Relaxed structures: Fd-3m HfW2(100) on Fm-3m Cu(100)

2 cells of HfW2(100) on 9 of Cu(100), with [010] along [011]; the film is strained by +0.2% and +0.2% in the plane and −0.1% along its normal. The learned potential PET-MAD placed the film on the substrate, for up to three pairs of terminations. DFT then relaxed up to 6 Å on each side of the interface, with the rest of the substrate held and the rest of the film rigid, and the same atoms of each slab alone.

The interface (63 Cu, 14 Hf and 28 W atoms), relaxed in r2SCAN+rVV10:
105
Lattice="7.5718 0 0 0 7.5718 0 0 0 38.4" pbc="T T F"
Cu 0 2.523 6.997
Cu 2.524 2.523 6.997
Cu 5.048 2.523 6.997
Cu 0 5.047 6.997
Cu 2.524 5.047 6.997
Cu 5.048 5.047 6.997
Cu 0 7.57 6.997
Cu 2.524 7.57 6.997
Cu 5.048 7.57 6.997
Cu 1.261 1.261 8.715
Cu 3.785 1.261 8.715
Cu 6.309 1.261 8.715
Cu 1.261 3.784 8.715
Cu 3.785 3.784 8.715
Cu 6.309 3.784 8.715
Cu 1.261 6.308 8.715
Cu 3.785 6.308 8.715
Cu 6.309 6.308 8.715
Cu 0.001 0.001 10.493
Cu 2.525 0.001 10.493
Cu 5.048 0.001 10.493
Cu 0.001 2.525 10.493
Cu 2.525 2.525 10.493
Cu 5.048 2.525 10.493
Cu 0.001 5.049 10.493
Cu 2.525 5.049 10.493
Cu 5.048 5.049 10.493
Cu 1.262 1.262 12.247
Cu 3.786 1.262 12.247
Cu 6.31 1.262 12.247
Cu 1.262 3.786 12.247
Cu 3.786 3.786 12.247
Cu 6.31 3.786 12.247
Cu 1.262 6.31 12.247
Cu 3.786 6.31 12.247
Cu 6.31 6.31 12.247
Cu 2.52 0.006 14.027
Cu 5.069 0.021 14.013
Cu 7.556 2.508 14.01
Cu 5.008 2.562 14.048
Cu 2.532 5.035 14.02
Cu 7.565 5.053 14.025
Cu 0.021 7.557 14.04
Cu 2.502 2.491 14.066
Cu 5.077 5.069 14.057
Cu 6.285 1.305 15.704
Cu 1.184 3.724 15.721
Cu 3.849 6.377 15.712
Cu 3.74 1.263 15.848
Cu 3.725 3.846 15.824
Cu 6.298 3.842 15.841
Cu 1.34 6.225 15.807
Cu 1.202 1.098 15.917
Cu 6.464 6.377 15.896
Cu 2.388 2.544 17.435
Cu 5.029 5.2 17.437
Cu 5.224 0.206 17.523
Cu 7.38 2.391 17.528
Cu 4.965 2.617 17.617
Cu 1.055 4.877 17.823
Cu 2.701 6.666 17.792
Cu 0.117 7.524 18.911
Cu 3.65 3.951 19.107
W 3.034 0.992 19.425
W 6.644 4.6 19.403
W 1.029 2.924 19.592
W 4.681 6.58 19.588
Hf 5.786 1.838 20.326
Hf 1.902 5.723 20.414
W 1.021 0.921 21.329
W 6.701 6.599 21.32
W 2.916 2.807 21.372
W 4.818 4.706 21.365
Hf 0.067 3.768 22.285
Hf 3.857 7.555 22.286
W 6.699 0.921 23.227
W 4.814 2.81 23.233
W 1.019 6.602 23.226
W 2.916 4.707 23.252
Hf 1.969 1.866 24.184
Hf 5.756 5.653 24.182
W 4.811 0.918 25.131
W 6.704 2.811 25.131
W 1.025 4.704 25.131
W 2.918 6.597 25.131
Hf 3.864 3.758 26.075
Hf 0.079 7.543 26.075
W 2.92 0.916 27.021
W 1.023 2.814 27.018
W 6.706 4.702 27.021
W 4.809 6.6 27.018
Hf 5.758 1.864 27.979
Hf 1.972 5.65 27.979
W 1.028 0.921 28.905
W 2.922 2.814 28.9
W 4.814 4.707 28.905
W 6.708 6.599 28.9
Hf 0.085 3.759 29.833
Hf 3.871 7.545 29.833
W 6.703 0.927 30.765
W 4.83 2.807 30.765
W 2.917 4.713 30.765
W 1.044 6.593 30.765
Hf 1.984 1.873 31.483
Hf 5.77 5.659 31.483

The strained slab of Fd-3m HfW2(100) alone (14 Hf and 28 W atoms), relaxed in r2SCAN+rVV10:
42
Lattice="7.5718 0 0 0 7.5718 0 0 0 25.6" pbc="T T F"
W 2.997 0.85 6.862
W 0.941 2.904 6.863
W 6.779 4.637 6.864
W 4.725 6.691 6.861
Hf 5.753 1.877 7.689
Hf 1.967 5.664 7.689
W 1.018 0.928 8.579
W 2.915 2.824 8.58
W 4.804 4.714 8.58
W 6.701 6.61 8.58
Hf 0.073 3.77 9.559
Hf 3.86 7.556 9.559
W 6.697 0.932 10.483
W 4.807 2.821 10.485
W 2.911 4.718 10.483
W 1.021 6.607 10.485
Hf 1.966 1.877 11.44
Hf 5.751 5.663 11.44
W 4.805 0.93 12.381
W 6.698 2.823 12.381
W 1.019 4.716 12.381
W 2.912 6.609 12.381
Hf 3.858 3.77 13.325
Hf 0.072 7.556 13.325
W 2.914 0.929 14.271
W 1.017 2.826 14.269
W 6.7 4.715 14.271
W 4.803 6.612 14.269
Hf 5.752 1.876 15.229
Hf 1.966 5.662 15.229
W 1.022 0.933 16.155
W 2.916 2.826 16.151
W 4.808 4.719 16.155
W 6.701 6.612 16.151
Hf 0.079 3.771 17.083
Hf 3.865 7.557 17.083
W 6.697 0.939 18.016
W 4.824 2.819 18.015
W 2.911 4.725 18.016
W 1.038 6.605 18.015
Hf 1.978 1.886 18.733
Hf 5.764 5.671 18.733

The interface (63 Cu, 14 Hf and 28 W atoms), relaxed in r2SCAN+rVV10:
105
Lattice="7.5718 0 0 0 7.5718 0 0 0 38.4" pbc="T T F"
Cu 0 2.523 7.104
Cu 2.524 2.523 7.104
Cu 5.048 2.523 7.104
Cu 0 5.047 7.104
Cu 2.524 5.047 7.104
Cu 5.048 5.047 7.104
Cu 0 7.57 7.104
Cu 2.524 7.57 7.104
Cu 5.048 7.57 7.104
Cu 1.261 1.261 8.822
Cu 3.785 1.261 8.822
Cu 6.309 1.261 8.822
Cu 1.261 3.784 8.822
Cu 3.785 3.784 8.822
Cu 6.309 3.784 8.822
Cu 1.261 6.308 8.822
Cu 3.785 6.308 8.822
Cu 6.309 6.308 8.822
Cu 0.001 0.001 10.599
Cu 2.525 0.001 10.599
Cu 5.048 0.001 10.599
Cu 0.001 2.525 10.599
Cu 2.525 2.525 10.599
Cu 5.048 2.525 10.599
Cu 0.001 5.049 10.599
Cu 2.525 5.049 10.599
Cu 5.048 5.049 10.599
Cu 1.262 1.262 12.353
Cu 3.786 1.262 12.353
Cu 6.31 1.262 12.353
Cu 1.262 3.786 12.353
Cu 3.786 3.786 12.353
Cu 6.31 3.786 12.353
Cu 1.262 6.31 12.353
Cu 3.786 6.31 12.353
Cu 6.31 6.31 12.353
Cu 0.043 2.542 14.139
Cu 2.486 2.537 14.101
Cu 5.074 2.551 14.069
Cu 5.066 5.089 14.139
Cu 2.471 7.517 14.143
Cu 5.059 7.534 14.101
Cu 0.048 5.094 14.161
Cu 2.514 5.063 14.175
Cu 0.016 7.562 14.174
Cu 3.773 1.251 15.666
Cu 6.283 1.319 15.803
Cu 3.843 3.759 15.809
Cu 6.376 3.85 15.813
Cu 1.266 1.204 15.977
Cu 1.329 3.806 15.993
Cu 3.729 6.312 15.977
Cu 6.331 6.373 15.984
Cu 1.24 6.286 16.173
Cu 4.82 0.27 17.514
Cu 2.796 2.289 17.527
Cu 7.491 2.643 17.55
Cu 5.179 4.968 17.554
Cu 5.125 2.601 17.659
Cu 7.327 0.23 17.786
Cu 2.763 4.807 17.795
Cu 2.408 7.455 18.182
Cu 0.208 5.262 18.371
Hf 1.44 2.82 19.533
Hf 5.321 6.5 19.534
W 6.166 1.819 19.971
W 4.334 3.651 19.973
W 2.362 5.62 20.164
W 0.558 7.427 20.159
Hf 3.375 0.865 21.117
Hf 7.137 4.628 21.206
W 0.506 1.788 22.054
W 2.444 3.704 22.063
W 4.299 5.567 22.055
W 6.214 7.504 22.063
Hf 5.256 2.745 22.965
Hf 1.474 6.535 22.991
W 2.426 1.8 23.936
W 0.525 3.689 23.947
W 6.201 5.586 23.947
W 4.311 7.488 23.936
Hf 7.152 0.856 24.89
Hf 3.367 4.641 24.89
W 4.313 1.802 25.834
W 6.206 3.695 25.834
W 0.527 5.588 25.834
W 2.42 7.481 25.834
Hf 1.475 2.748 26.799
Hf 5.261 6.534 26.799
W 6.206 1.803 27.729
W 4.316 3.693 27.734
W 2.42 5.589 27.729
W 0.53 7.479 27.734
Hf 3.37 0.854 28.684
Hf 7.156 4.64 28.684
W 0.527 1.8 29.626
W 2.426 3.701 29.631
W 4.313 5.586 29.626
W 6.212 7.487 29.631
Hf 5.265 2.751 30.502
Hf 1.479 6.537 30.502
W 2.5 1.73 31.347
W 0.462 3.764 31.348
W 6.286 5.516 31.347
W 4.248 7.55 31.348

The strained slab of Fd-3m HfW2(100) alone (14 Hf and 28 W atoms), relaxed in r2SCAN+rVV10:
42
Lattice="7.5718 0 0 0 7.5718 0 0 0 25.6" pbc="T T F"
Hf 1.514 2.792 6.85
Hf 5.3 6.578 6.85
W 6.226 1.866 7.572
W 4.375 3.717 7.572
W 2.44 5.651 7.572
W 0.589 7.503 7.572
Hf 3.407 0.898 8.54
Hf 7.193 4.684 8.54
W 0.564 1.842 9.429
W 2.463 3.741 9.43
W 4.35 5.628 9.429
W 6.249 7.527 9.43
Hf 5.3 2.791 10.369
Hf 1.514 6.577 10.369
W 2.457 1.849 11.332
W 0.571 3.734 11.332
W 6.242 5.634 11.332
W 4.357 7.52 11.332
Hf 7.193 0.898 12.274
Hf 3.407 4.684 12.274
W 4.353 1.845 13.218
W 6.246 3.738 13.218
W 0.567 5.631 13.218
W 2.46 7.524 13.218
Hf 1.515 2.79 14.184
Hf 5.301 6.576 14.184
W 6.246 1.846 15.113
W 4.356 3.736 15.118
W 2.46 5.632 15.113
W 0.57 7.522 15.118
Hf 3.41 0.897 16.068
Hf 7.196 4.683 16.068
W 0.567 1.843 17.01
W 2.466 3.744 17.015
W 4.353 5.629 17.01
W 6.252 7.53 17.015
Hf 5.305 2.794 17.886
Hf 1.519 6.58 17.886
W 4.288 0.021 18.732
W 2.541 1.772 18.731
W 0.502 3.807 18.732
W 6.326 5.558 18.731
